Relaxed structures from a DFT study of the reaction Al-O + H2O → Al-OH + H-O of one molecule with one Al-O bond in amorphous Al3O3N

They can include metastable forms, forms that only their symmetry keeps from distorting, and reference structures, such as a clean host or a free molecule. Many lattices were held, and may come from another functional. Learned potentials proposed many of the starting structures, and made any amorphous part.

A cell of the film after the reaction (48 Al, 2 H, 16 N and 49 O atoms), relaxed in r2SCAN+rVV10:
115
Lattice="10.8304 -0.0225 -0.1457 -0.0193 10.6242 0.0151 -0.1452 0.0149 10.4436" pbc="T T T"
Al 5.292 8.777 -0.054
Al 6.399 1.065 -0.03
Al 8.278 7.012 0.029
O 9.379 3.126 0.063
Al 2.091 8.951 0.119
Al 1.487 1.263 0.302
Al 0.55 5.768 0.422
O 3.671 8.062 0.372
O 9.361 8.422 0.428
O 6.62 2.762 0.508
O 7.524 5.335 0.502
O 1.034 7.427 0.565
O 5.326 10.438 0.625
Al 5.933 6.028 0.784
N 6.617 7.776 0.825
O 9.575 0.284 1.361
Al 3.784 0.63 1.403
H 8.189 1.474 1.365
N 4.343 5.502 1.514
H 10.512 0.263 1.607
Al 10.736 8.28 1.646
O 4.573 2.174 1.739
O 1.301 9.472 1.715
Al 9.8 3.56 1.809
O 7.471 1.07 1.892
O 0.195 4.872 1.895
O 2.092 1.459 1.975
Al 4.027 3.804 2.205
Al 6.486 2.554 2.508
Al 6.799 8.004 2.652
O 3.855 10.048 2.776
Al 8.528 10.493 2.847
O 10.712 2.5 2.925
O 10.725 6.996 2.871
N 8.288 3.555 2.992
O 2.439 4.039 3.003
O 9.8 9.151 3.038
Al 4.082 6.396 3.122
O 7.979 6.768 3.125
Al 2.366 9.054 3.074
Al 1.155 5.755 3.228
Al 1.617 2.503 3.326
O 5.445 3.814 3.331
N 2.491 7.231 3.366
N 7.02 9.592 3.536
O 5.44 7.404 3.568
Al 5.264 10.35 3.845
O 6.005 1.375 3.918
Al 7.994 5.136 3.98
Al 9.442 7.37 4.019
O 9.378 0.704 4.281
Al 9.337 2.54 4.286
O 1.474 9.813 4.43
Al 10.494 9.903 4.649
N 4.096 5.66 4.883
O 9.374 5.781 4.901
Al 5.162 4.206 5.037
O 1.14 5.632 5.034
O 2.132 2.123 5.14
O 6.684 5.248 5.19
Al 2.593 6.623 5.195
Al 5.621 6.726 5.341
Al 7.569 9.35 5.301
O 10.471 3.397 5.353
N 9.228 8.646 5.382
N 4.251 10.374 5.492
Al 6.494 1.67 5.575
O 7.896 2.74 5.599
Al 3.625 1.45 5.945
O 6.254 8.314 5.91
Al 2.425 9.678 5.984
Al 10.641 5.18 6.06
N 5.014 2.69 6.219
Al 0.974 2.809 6.403
N 7.005 0.122 6.486
N 2.714 7.934 6.49
O 0.469 9.86 6.625
Al 5.473 9.669 6.786
Al 9.986 8.626 7
O 5.26 6.428 7.115
Al 8.149 3.423 7.205
N 10.673 6.939 7.306
O 2.749 0.458 7.377
O 1.246 4.281 7.364
O 9.361 4.642 7.387
O 0.412 1.721 7.612
Al 4.059 7.514 7.797
Al 1.501 7.535 7.894
Al 8.046 0.344 7.968
O 8.726 1.992 8.095
Al 5.14 3.004 8.116
Al 0.91 0.096 8.206
O 9.131 9.581 8.209
Al 9.377 6.13 8.278
N 6.772 3.99 8.367
Al 6.288 5.798 8.352
N 4.787 9.145 8.466
O 7.748 6.799 8.647
O 3.651 3.563 8.716
O 2.799 6.699 8.702
Al 3.877 0.159 8.848
O 5.257 1.35 8.849
O 1.38 9.034 8.838
Al 2.02 3.977 8.949
Al 10.259 2.168 9.078
O 5.083 6.154 9.608
O 7.641 0.205 9.714
N -0.066 0.49 9.822
O 1.014 2.828 9.886
O 9.67 5.936 9.978
Al 7.591 3.794 10.115
Al 9.263 10.079 10.117
N 2.736 0.184 10.263
O 1.921 5.132 10.296
Al 3.343 6.26 10.368

A cell of the film after the gas was taken out (48 Al, 16 N and 48 O atoms), relaxed in r2SCAN+rVV10:
112
Lattice="10.8304 -0.0225 -0.1457 -0.0193 10.6242 0.0151 -0.1452 0.0149 10.4436" pbc="T T T"
Al 8.248 6.968 0.017
Al 6.56 1.019 0.081
O 9.413 3.172 0.082
Al 2.136 8.861 0.148
O 9.315 8.407 0.333
Al 0.513 5.771 0.447
O 3.69 7.978 0.362
O 5.26 10.411 0.449
Al 1.367 1.1 0.52
O 6.609 2.802 0.492
O 7.542 5.325 0.527
O 0.985 7.417 0.663
Al 5.923 5.971 0.784
N 6.607 7.729 0.834
Al 3.776 0.592 1.367
N 4.332 5.426 1.493
Al 10.686 8.483 1.55
O 7.509 0.992 1.685
O 4.643 2.071 1.727
O 1.392 9.477 1.685
Al 9.824 3.554 1.841
O 0.115 5.022 2.014
O 2.144 1.341 2.092
Al 4.111 3.698 2.191
Al 6.603 2.486 2.42
O 9.804 9.761 2.531
Al 6.736 7.955 2.661
O 3.908 9.988 2.726
Al 8.302 0.011 2.83
O 10.76 2.497 2.942
O 10.586 7.359 2.949
N 8.315 3.517 2.991
O 2.597 3.865 3.043
Al 4.012 6.306 3.102
Al 2.395 9.061 3.074
O 7.911 6.719 3.193
O 5.547 3.775 3.301
Al 0.962 6.062 3.253
Al 1.676 2.448 3.396
N 2.454 7.23 3.37
N 6.965 9.54 3.533
O 5.367 7.347 3.556
Al 5.25 10.361 3.84
O 6.107 1.343 3.889
Al 7.898 5.038 3.984
Al 9.335 7.222 4.148
Al 10.436 9.999 4.224
O 9.235 0.756 4.275
Al 9.34 2.558 4.305
O 1.411 9.811 4.385
N 4.056 5.611 4.875
O 9.335 5.645 4.901
Al 5.127 4.16 5.003
O 1.054 5.685 5.011
O 2.102 2.038 5.242
O 6.637 5.219 5.216
Al 2.575 6.589 5.202
N 9.322 8.755 5.158
Al 5.582 6.7 5.328
Al 7.579 9.365 5.268
O 10.483 3.312 5.434
N 4.22 10.343 5.466
Al 6.498 1.693 5.558
O 7.894 2.774 5.622
O 6.316 8.271 5.897
Al 3.629 1.408 6.025
Al 2.347 9.678 5.996
Al 10.646 5.101 6.092
N 5.008 2.672 6.22
N 6.976 0.116 6.427
Al 0.959 2.701 6.518
N 2.692 7.918 6.478
Al 10.109 8.724 6.809
Al 5.46 9.628 6.753
O 0.642 9.886 6.754
O 5.225 6.425 7.101
Al 8.155 3.435 7.234
N 10.636 6.986 7.218
O 1.218 4.214 7.433
O 9.349 4.675 7.393
O 2.857 0.465 7.464
O 0.471 1.668 7.822
Al 4.023 7.503 7.783
Al 8 0.382 7.891
Al 1.474 7.516 7.888
O 9.123 9.592 7.999
O 8.734 1.994 8.127
Al 5.144 2.986 8.152
Al 9.365 6.191 8.241
Al 6.275 5.793 8.321
Al 1.104 0.073 8.401
N 6.774 4 8.369
N 4.8 9.098 8.445
O 7.721 6.81 8.639
O 2.777 6.663 8.691
O 3.626 3.501 8.767
O 5.373 1.353 8.855
O 1.341 8.944 8.933
Al 4.011 0.165 8.961
Al 1.972 3.836 9.047
Al 10.23 2.102 9.222
O 7.632 0.068 9.61
O 5.087 6.106 9.6
Al 9.2 9.875 9.803
N 10.611 0.387 9.895
O 9.668 5.951 9.94
O 0.999 2.711 10.08
Al 7.607 3.795 10.118
N 2.649 0.171 10.213
O 1.855 5.104 10.295
Al 3.344 6.164 10.334
Al 5.159 8.715 10.342

A cell of the film with the gas or its products, at a minimum along the reaction's path (48 Al, 2 H, 16 N and 49 O atoms), relaxed in r2SCAN+rVV10:
115
Lattice="10.8523 -0.1464 0.0521 -0.1467 10.4098 0.0056 0.0527 0.005 10.5906" pbc="T T T"
O 7.397 0.037 0.085
Al 7.391 1.821 0.096
Al 4.545 2.768 0.098
N 0.185 4.262 0.227
O 4.045 1.088 0.295
O 9.08 2.134 0.331
Al 2.41 0.355 0.482
H 6.105 9.916 0.534
Al 1.93 4.555 0.825
O 5.243 9.404 0.77
H 7.941 -0.026 0.928
N 0.9 1.232 0.897
N 4.733 6.623 0.85
Al 3.081 7.517 0.902
Al 10.289 10.12 1.139
Al 0.572 7.233 1.21
O 7.744 8.144 1.211
N 9.81 6.18 1.368
O 4.994 3.489 1.66
Al 6.139 7.537 1.693
N 2.833 9.341 1.722
O 7.038 1.869 1.831
N 2 6.224 1.83
Al 4.899 5.252 2.07
N -0.041 8.772 2.095
Al 8.793 2.143 2.194
Al 10.195 4.447 2.159
Al 9.145 7.666 2.187
O 9.104 0.277 2.281
O 2.118 3.62 2.33
O 8.457 3.946 2.353
Al 4.528 9.838 2.382
Al 1.151 2.181 2.505
O 6.526 5.932 2.495
O 10.386 2.615 2.73
Al 5.759 2.382 2.904
Al 1.451 9.462 2.999
O 5.547 8.53 3.115
O 5.167 0.774 3.445
O 1.529 0.83 3.501
Al 7.446 4.822 3.491
Al 2.025 5.327 3.542
O 3.895 5.256 3.52
O 0.224 4.917 3.686
O 8.489 8.111 3.811
Al 8.639 9.881 3.834
N 6.179 3.615 4.244
O 7.674 0.605 4.587
O 8.75 5.389 4.575
Al 4.483 4.208 4.804
Al 5.672 8.017 4.798
N 1.585 9.132 4.759
O 3.426 2.898 5.043
O 9.869 10.234 5
Al 0.874 0.461 5.133
O 8.703 2.908 5.103
Al 10.015 4.144 5.062
O 6.659 6.638 5.099
Al 5.969 0.456 5.285
Al 8.53 6.987 5.261
O 4.041 7.908 5.336
N 1.931 6.024 5.404
Al 9.193 1.288 5.635
O 0.139 2.13 5.567
Al 1.052 7.663 5.683
Al 7.117 3.197 5.823
Al 3.08 9.339 5.833
O 4.259 0.372 5.958
O 10.158 7.441 6.007
O 6.3 9.22 5.962
O 4.662 5.213 6.23
O 6.402 1.728 6.511
Al 3.129 2.007 6.481
Al 3.476 6.587 6.461
O 1.925 0.664 6.663
Al 6.277 5.932 6.714
N 10.4 4.357 6.926
Al 1.375 4.999 6.873
O 8.112 6.808 7.065
N 7.238 4.406 7.169
N 2.206 8.32 7.226
Al 0.1 2.684 7.276
O 1.916 3.322 7.301
O 9.164 1.377 7.388
O 5.361 7.231 7.588
Al 8.923 5.235 7.735
Al 9.557 7.94 7.684
O 10.68 9.39 7.728
Al 6.426 8.754 7.775
O 4.155 2.521 7.906
Al 1.5 9.888 7.963
Al 5.631 1.556 8.082
N 2.654 5.754 8.067
O 8.195 9.183 8.123
Al 3.497 4.174 8.483
O 5.423 10.216 8.516
Al 9.772 0.16 8.563
O 0.204 1.759 8.812
O 9.959 6.528 8.793
Al 2.355 7.38 8.794
Al 6.772 4.151 8.925
O 5.244 5.048 9.105
O 2.492 10.195 9.396
O 8.371 4.714 9.486
Al 5.229 6.815 9.537
O 6.653 7.897 9.508
N 6.201 2.522 9.604
O 3.861 8.041 9.598
Al 4.277 9.797 9.81
Al 8.068 8.828 10.076
O 3.175 3.786 10.241
N 9.69 9.635 10.165
Al 9.824 5.436 10.261
O 1.551 7.563 10.329
Al 10.853 2.318 10.46

A cell of the film after the reaction (48 Al, 2 H, 16 N and 49 O atoms), relaxed in r2SCAN+rVV10:
115
Lattice="10.8523 -0.1464 0.0521 -0.1467 10.4098 0.0056 0.0527 0.005 10.5906" pbc="T T T"
Al 7.421 1.773 0.09
Al 4.579 2.806 0.074
N 0.195 4.251 0.241
O 4.038 1.12 0.267
O 9.097 2.095 0.364
Al 2.409 0.384 0.493
H 6.147 9.963 0.617
O 5.296 9.488 0.808
N 0.898 1.238 0.924
Al 1.926 4.546 0.858
N 4.747 6.694 0.924
Al 3.082 7.526 0.932
Al 0.571 7.223 1.21
Al 10.266 10.131 1.173
O 7.736 8.202 1.262
N 9.797 6.177 1.36
O 5.026 3.502 1.65
N 2.855 9.362 1.726
O 7.036 1.758 1.813
N 2.002 6.219 1.841
Al 6.164 7.548 1.772
Al 4.912 5.267 2.08
N -0.028 8.76 2.098
Al 8.798 2.09 2.211
Al 10.167 4.438 2.158
Al 9.156 7.669 2.196
O 8.423 3.905 2.34
O 9.194 0.294 2.387
O 2.12 3.612 2.362
Al 4.54 9.85 2.417
Al 1.137 2.179 2.534
O 6.545 5.935 2.525
O 10.379 2.638 2.757
Al 5.783 2.369 2.88
Al 1.455 9.458 3.001
O 5.552 8.55 3.165
O 1.514 0.819 3.524
O 5.159 0.791 3.475
Al 7.445 4.792 3.494
O 3.896 5.239 3.523
Al 2.021 5.312 3.545
O 0.211 4.932 3.681
O 8.503 8.082 3.83
Al 8.652 9.852 3.871
N 6.175 3.592 4.238
O 7.671 0.567 4.619
O 8.742 5.352 4.579
Al 4.481 4.185 4.803
Al 5.67 7.991 4.833
N 1.589 9.109 4.762
Al 10.011 4.095 5.039
O 3.397 2.898 5.069
O 8.684 2.874 5.097
O 6.667 6.623 5.132
O 9.858 10.186 5.074
Al 0.856 0.433 5.152
Al 5.962 0.439 5.285
Al 8.534 6.95 5.275
N 1.926 6.001 5.406
O 4.038 7.86 5.351
Al 9.175 1.26 5.644
O 0.123 2.12 5.562
Al 1.049 7.64 5.683
Al 7.11 3.191 5.826
Al 3.079 9.285 5.84
O 4.235 0.341 5.95
O 10.163 7.407 6.018
O 6.275 9.208 5.984
O 4.673 5.192 6.223
Al 3.153 1.906 6.438
O 6.358 1.731 6.502
Al 3.474 6.53 6.471
O 1.9 0.642 6.677
Al 6.269 5.898 6.748
N 10.374 4.33 6.901
Al 1.32 5 6.855
O 8.115 6.788 7.088
N 7.238 4.379 7.187
N 2.215 8.289 7.242
Al 0.032 2.654 7.284
O 1.85 3.307 7.34
O 9.171 1.381 7.399
O 5.376 7.209 7.615
Al 8.931 5.211 7.734
Al 9.567 7.922 7.695
Al 6.48 8.684 7.758
O 10.69 9.366 7.758
O 4.078 2.468 7.917
Al 1.503 9.857 7.98
Al 5.606 1.61 8.08
N 2.634 5.702 8.072
O 8.228 9.176 8.072
Al 3.175 3.986 8.461
O 5.399 10.238 8.509
Al 9.757 0.131 8.575
O 0.192 1.751 8.829
O 9.997 6.504 8.781
Al 2.387 7.344 8.808
Al 6.817 4.159 8.97
O 5.418 5.119 9.294
O 2.48 10.189 9.414
H 6.662 0.029 9.463
O 8.452 4.654 9.472
O 6.681 7.953 9.522
N 6.215 2.523 9.602
Al 5.286 6.84 9.608
O 3.886 8.047 9.619
Al 4.25 9.81 9.834
O 7.356 0.1 10.186
O 3.149 3.764 10.249
Al 8.074 8.879 10.159
N 9.697 9.636 10.193
Al 9.857 5.427 10.251
O 1.574 7.548 10.338
Al 10.853 2.305 10.476

A cell of the film after the gas was taken out (48 Al, 16 N and 48 O atoms), relaxed in r2SCAN+rVV10:
112
Lattice="10.8523 -0.1464 0.0521 -0.1467 10.4098 0.0056 0.0527 0.005 10.5906" pbc="T T T"
Al 4.68 2.773 0.033
Al 7.643 1.563 0.057
N 0.279 4.318 0.19
O 4.048 1.126 0.274
Al 2.409 0.389 0.411
O 9.161 2.337 0.458
O 5.583 9.64 0.645
N 0.832 1.216 0.802
Al 1.989 4.574 0.821
N 4.787 6.67 0.914
Al 3.131 7.546 0.87
Al 10.173 -0.121 1.045
Al 0.598 7.23 1.111
N 9.828 6.183 1.333
O 7.68 8.124 1.389
O 5.075 3.466 1.621
N 2.931 9.38 1.627
O 7.105 1.726 1.766
N 2.03 6.263 1.817
N -0.076 8.864 1.811
Al 6.148 7.412 1.91
Al 10.197 4.469 2.139
Al 4.899 5.198 2.059
Al 9.197 7.662 2.173
Al 4.682 9.898 2.223
Al 8.805 2.191 2.251
O 2.14 3.601 2.294
Al 1.135 2.182 2.428
O 8.45 3.97 2.398
O 9.207 0.369 2.45
O 6.501 5.847 2.607
Al 5.852 2.342 2.827
O 10.419 2.684 2.762
Al 1.465 9.486 2.869
O 5.521 8.547 3.138
O 1.521 0.827 3.421
O 5.192 0.779 3.415
O 3.883 5.182 3.506
Al 2.026 5.341 3.524
Al 7.462 4.775 3.586
O 0.23 4.978 3.651
O 8.627 8.076 3.83
Al 8.666 9.847 3.887
N 6.175 3.537 4.232
O 7.666 0.538 4.622
O 8.78 5.367 4.632
N 1.559 9.093 4.653
Al 4.48 4.116 4.784
Al 5.629 7.992 4.823
O 8.665 2.883 5.01
Al 10.057 4.056 5.005
Al 0.873 0.476 5.056
O 3.356 2.887 5.125
O 6.704 6.676 5.126
O 9.886 10.209 5.077
Al 5.904 0.44 5.234
Al 8.577 6.973 5.307
N 1.922 5.994 5.395
O 4.001 7.822 5.351
O 0.117 2.189 5.481
Al 9.166 1.282 5.567
Al 1.039 7.648 5.671
Al 7.105 3.141 5.825
Al 3.029 9.258 5.795
O 4.145 0.336 5.911
O 6.172 9.229 5.938
O 10.17 7.511 6.092
O 4.739 5.162 6.168
Al 3.509 6.441 6.404
O 6.317 1.697 6.469
Al 3.131 1.867 6.483
O 1.765 0.649 6.676
Al 6.336 5.883 6.737
N 10.4 4.319 6.874
Al 1.338 4.982 6.852
O 8.139 6.713 7.1
Al 0.02 2.639 7.249
N 7.259 4.323 7.18
N 2.1 8.347 7.211
O 9.123 1.444 7.3
O 1.858 3.284 7.382
O 5.417 7.175 7.605
Al 8.959 5.168 7.714
Al 6.465 8.749 7.724
O 8.221 9.218 7.748
Al 9.512 7.913 7.766
O 4.119 2.427 7.951
N 2.7 5.703 8.032
Al 1.413 9.883 8.024
Al 5.67 1.537 8.091
O 10.59 9.331 8.364
Al 9.416 0.151 8.499
Al 3.21 3.966 8.457
O 5.464 10.199 8.481
Al 2.44 7.375 8.739
O 0.061 1.772 8.809
O 10.019 6.498 8.788
Al 6.902 4.057 8.977
O 5.529 5.055 9.347
O 8.524 4.6 9.439
O 2.539 10.21 9.351
O 6.717 7.963 9.455
N 6.364 2.376 9.612
Al 5.339 6.803 9.565
O 3.939 8.048 9.605
Al 4.361 9.838 9.838
O 3.231 3.772 10.24
Al 9.882 5.426 10.224
N 8.708 -0.036 10.273
O 1.617 7.545 10.267
Al 10.859 2.405 10.415
Al 7.277 9.12 10.606

A cell of the film with the gas or its products, at a minimum along the reaction's path (48 Al, 2 H, 16 N and 49 O atoms), relaxed in r2SCAN+rVV10:
115
Lattice="10.8304 -0.0225 -0.1457 -0.0193 10.6242 0.0151 -0.1452 0.0149 10.4436" pbc="T T T"
Al 6.627 0.891 -0.062
Al 8.277 7.027 0.006
Al 9.059 10.175 -0.011
O 9.447 3.249 0.059
Al 2.163 9 0.054
O 3.705 8.076 0.332
Al 0.559 5.808 0.379
O 9.327 8.454 0.441
O 7.507 5.312 0.498
O 1.073 7.452 0.545
Al 1.301 1.083 0.565
O 6.859 2.552 0.608
O 5.376 10.473 0.634
Al 5.928 6.056 0.745
N 6.622 7.781 0.792
O 8.083 0.388 1.223
Al 3.843 0.741 1.366
N 4.356 5.551 1.501
O 10.681 1.107 1.634
O 1.411 9.516 1.642
O 4.681 2.291 1.696
Al -0.036 8.395 1.692
Al 9.825 3.646 1.817
O 0.159 5.027 1.905
H 10.553 0.166 1.975
O 2.285 1.582 2.119
Al 4.045 3.869 2.181
Al 6.494 2.681 2.435
H -0.039 1.691 2.601
Al 6.814 7.979 2.617
O 9.97 9.611 2.689
O 3.945 10.087 2.703
O 10.736 7.203 2.889
Al 8.432 10.569 2.862
N 8.297 3.506 2.967
O 2.5 4.195 3.013
Al 2.464 9.116 3.017
Al 4.088 6.416 3.126
O 7.971 6.691 3.103
Al 1.163 5.872 3.213
O 0.021 2.89 3.299
O 5.475 3.883 3.346
Al 1.781 2.653 3.446
N 2.511 7.286 3.359
N 7.04 9.562 3.501
O 5.464 7.412 3.572
O 6.284 1.373 3.714
Al 5.335 10.372 3.76
Al 7.92 5.055 3.976
Al 9.437 7.15 4.019
O 9.403 0.798 4.216
O 1.57 9.92 4.33
Al 9.364 2.621 4.368
Al 10.591 9.968 4.436
O 9.39 5.6 4.849
N 4.096 5.704 4.897
O 1.128 5.67 5.03
Al 5.157 4.253 5.062
N 9.301 8.647 5.055
O 2.187 2.192 5.203
O 6.682 5.279 5.227
Al 2.596 6.676 5.193
Al 7.606 9.333 5.24
Al 5.623 6.766 5.356
N 4.372 10.428 5.394
Al 6.554 1.692 5.47
O 7.92 2.804 5.606
O 10.48 3.298 5.555
Al 3.709 1.47 5.924
O 6.339 8.316 5.934
Al 2.427 9.773 5.981
Al 10.688 5.078 6.103
N 5.092 2.704 6.165
N 7.081 0.145 6.354
N 2.728 8.001 6.468
O 0.56 9.817 6.464
Al 0.992 2.651 6.561
Al 10.085 8.539 6.649
Al 5.524 9.727 6.765
O 5.249 6.469 7.12
Al 8.148 3.433 7.249
N 10.689 6.913 7.201
O 2.905 0.561 7.268
O 9.325 4.688 7.394
O 1.226 4.154 7.486
O 0.352 1.547 7.735
O 9.391 9.696 7.749
Al 8.168 0.325 7.799
Al 4.053 7.579 7.785
Al 1.499 7.577 7.858
Al 5.163 2.964 8.122
O 8.688 2.006 8.169
Al 9.369 6.191 8.241
Al 6.276 5.802 8.342
Al 0.269 10.466 8.289
N 6.761 3.989 8.407
N 4.766 9.204 8.437
O 7.732 6.827 8.629
O 3.65 3.486 8.719
O 2.782 6.756 8.69
Al 3.82 0.261 8.827
O 1.295 9.055 8.82
O 5.317 1.347 8.869
Al 2.011 3.811 9.069
Al 10.227 2.12 9.215
O 7.498 10.481 9.363
O 5.064 6.126 9.585
N 10.468 0.357 9.801
O 9.682 6.026 9.941
O 1 2.68 10.029
Al 7.609 3.757 10.137
N 2.705 0.231 10.298
O 1.919 5.108 10.285
Al 3.337 6.273 10.335
Al 5.161 8.849 10.351

A cell of the film with the gas or its products, at a minimum along the reaction's path (48 Al, 2 H, 16 N and 49 O atoms), relaxed in r2SCAN+rVV10:
115
Lattice="10.8304 -0.0225 -0.1457 -0.0193 10.6242 0.0151 -0.1452 0.0149 10.4436" pbc="T T T"
Al 6.648 0.872 -0.087
O 9.416 3.277 -0.031
Al 8.285 6.987 0.015
Al 2.166 8.955 0.073
O 3.729 8.081 0.313
Al 1.441 1.161 0.407
Al 0.545 5.792 0.386
O 9.352 8.421 0.399
O 7.478 5.3 0.498
O 1.08 7.434 0.542
O 6.806 2.54 0.648
O 5.388 10.429 0.567
Al 5.915 6.065 0.736
H 10.057 1.129 0.849
N 6.643 7.776 0.772
O 8.015 0.279 1.11
Al 3.929 0.617 1.268
N 4.34 5.556 1.479
O 4.404 2.252 1.621
O 1.442 9.493 1.632
Al -0.029 8.421 1.7
O 10.004 1.557 1.771
Al 9.866 3.485 1.843
O 0.149 4.954 1.87
O 1.801 1.524 2.119
Al 3.997 3.864 2.138
H 0.061 1.367 2.311
Al 6.582 2.735 2.478
Al 6.84 8.017 2.592
Al 8.556 0.019 2.747
O 9.992 9.621 2.663
O 3.929 10.105 2.683
O 10.736 7.169 2.857
N 8.284 3.517 2.973
O 2.479 4.165 3.001
Al 2.452 9.107 3.024
Al 4.084 6.435 3.101
O 7.989 6.729 3.103
Al 1.138 5.802 3.201
O 5.422 3.846 3.284
N 2.495 7.275 3.349
N 7.084 9.623 3.431
Al 1.677 2.667 3.467
O -0.003 3.059 3.502
O 5.467 7.442 3.524
O 6.245 1.4 3.677
Al 5.351 10.382 3.727
Al 7.954 5.083 3.948
Al 9.463 7.173 4.02
O 9.393 0.797 4.262
O 1.564 9.899 4.346
Al 9.375 2.631 4.404
Al 10.581 9.989 4.371
O 9.398 5.618 4.853
N 4.103 5.716 4.865
Al 5.148 4.249 5.008
O 1.125 5.646 5.032
N 9.331 8.67 5.065
O 2.159 2.182 5.214
O 6.673 5.273 5.154
Al 2.585 6.668 5.171
Al 7.635 9.368 5.161
Al 5.641 6.768 5.31
Al 6.535 1.696 5.44
N 4.383 10.426 5.363
O 7.878 2.819 5.593
O 10.385 3.262 5.715
Al 3.701 1.465 5.892
O 6.38 8.317 5.865
Al 2.415 9.767 5.983
N 5.074 2.707 6.133
Al 10.676 5.078 6.114
N 7.088 0.145 6.304
N 2.722 7.994 6.458
O 0.587 9.841 6.521
Al 0.983 2.645 6.581
Al 10.102 8.589 6.664
Al 5.547 9.702 6.707
O 5.276 6.476 7.085
Al 8.159 3.448 7.224
N 10.684 6.948 7.208
O 2.925 0.554 7.252
O 9.301 4.73 7.405
O 1.232 4.175 7.47
Al 8.169 0.347 7.734
O 0.386 1.55 7.802
Al 4.057 7.559 7.752
O 9.437 9.74 7.837
Al 1.494 7.599 7.858
O 8.71 2.002 8.115
Al 5.166 2.969 8.085
Al 9.366 6.226 8.245
Al 6.281 5.804 8.328
Al 0.294 10.486 8.337
N 6.756 3.984 8.396
N 4.789 9.185 8.389
O 7.724 6.839 8.635
O 3.671 3.523 8.689
O 2.78 6.77 8.68
Al 3.869 0.236 8.774
O 5.325 1.357 8.853
O 1.27 9.063 8.865
Al 2.041 3.873 9.03
Al 10.215 2.208 9.175
O 7.475 10.473 9.272
O 5.064 6.163 9.563
O 9.676 6.023 9.938
N 10.449 0.468 9.962
O 1.024 2.73 9.97
Al 7.572 3.752 10.14
N 2.735 0.209 10.242
O 1.922 5.123 10.273
Al 3.329 6.285 10.328
Al 5.197 8.798 10.284
Al 8.869 10.092 10.333

A cell of the film with the gas or its products, at a minimum along the reaction's path (48 Al, 2 H, 16 N and 49 O atoms), relaxed in r2SCAN+rVV10:
115
Lattice="10.8304 -0.0225 -0.1457 -0.0193 10.6242 0.0151 -0.1452 0.0149 10.4436" pbc="T T T"
O 9.399 3.229 -0.019
Al 8.246 7.066 0.033
Al 2.099 8.983 0.057
Al 9.023 10.252 0.062
Al 1.237 1.148 0.213
O 3.662 8.1 0.322
Al 0.502 5.821 0.413
O 7.45 5.338 0.48
O 1.017 7.48 0.534
O 9.277 8.519 0.481
O 5.341 10.486 0.601
O 6.752 2.596 0.663
Al 5.886 6.083 0.721
N 6.587 7.802 0.797
O 8.143 0.534 1.296
O 4.214 2.337 1.264
Al 3.817 0.654 1.367
N 4.328 5.554 1.467
O 0.278 1.799 1.577
Al 10.77 8.446 1.565
O 1.44 9.505 1.675
Al 10.056 3.339 1.799
O 0.149 4.936 1.89
Al 3.974 3.835 2.045
H 0.105 1.117 2.244
Al 6.7 2.697 2.493
Al 6.791 7.967 2.617
O 10.034 9.722 2.676
O 3.987 9.929 2.652
O 10.722 7.195 2.845
O 2.548 1.368 2.916
N 8.373 3.454 2.947
Al 8.473 10.573 2.894
O 2.472 4.181 2.974
O 7.975 6.685 3.048
Al 2.487 8.979 2.999
Al 4.071 6.348 3.116
O 5.396 3.726 3.213
Al 1.118 5.801 3.203
H 2.245 0.6 3.449
N 2.484 7.191 3.357
N 7.044 9.552 3.483
O 0.024 2.961 3.58
O 5.44 7.37 3.554
O 6.241 1.348 3.664
Al 1.738 2.765 3.684
Al 5.322 10.332 3.746
Al 7.978 5.038 3.898
Al 9.427 7.153 3.979
O 9.38 0.786 4.287
O 1.618 9.88 4.316
Al 9.37 2.612 4.43
Al 10.598 9.979 4.42
O 9.377 5.622 4.835
N 4.088 5.628 4.872
Al 5.15 4.173 4.952
O 1.095 5.611 5.028
N 9.288 8.643 5.01
O 6.662 5.218 5.078
Al 2.58 6.592 5.192
Al 7.588 9.31 5.227
Al 5.615 6.701 5.324
O 2.147 2.297 5.403
N 4.336 10.42 5.376
Al 6.51 1.647 5.45
O 7.836 2.795 5.571
O 10.312 3.307 5.753
O 6.311 8.279 5.895
Al 3.666 1.467 5.959
Al 2.445 9.725 5.988
N 5.072 2.676 6.129
Al 10.622 5.109 6.137
N 7.035 0.106 6.348
O 0.547 9.78 6.428
N 2.73 7.945 6.456
Al 0.907 2.711 6.647
Al 10.051 8.524 6.607
Al 5.484 9.683 6.736
O 5.257 6.424 7.09
Al 8.101 3.454 7.202
N 10.654 6.922 7.202
O 2.892 0.497 7.283
O 9.203 4.769 7.406
O 1.133 4.263 7.491
O 0.293 1.499 7.697
O 9.338 9.676 7.709
Al 8.117 0.31 7.797
Al 4.056 7.514 7.804
Al 1.473 7.58 7.841
O 8.63 2.001 8.084
Al 5.127 2.999 8.072
Al 0.192 10.437 8.242
Al 9.324 6.245 8.269
N 6.723 3.988 8.417
Al 6.27 5.806 8.355
N 4.745 9.184 8.432
O 3.612 3.584 8.581
O 2.734 6.745 8.693
O 7.689 6.882 8.652
Al 3.798 0.243 8.83
O 1.254 9.063 8.806
O 5.251 1.382 8.855
Al 2.003 3.939 9.007
Al 10.125 2.172 9.123
O 7.474 10.562 9.411
O 5.023 6.22 9.552
N 10.391 0.392 9.755
O 0.977 2.73 9.797
O 9.635 6.077 9.968
Al 7.573 3.776 10.165
N 2.639 0.225 10.31
Al 6.38 0.988 10.342
O 1.88 5.134 10.311
Al 5.14 8.839 10.337
Al 3.289 6.304 10.35
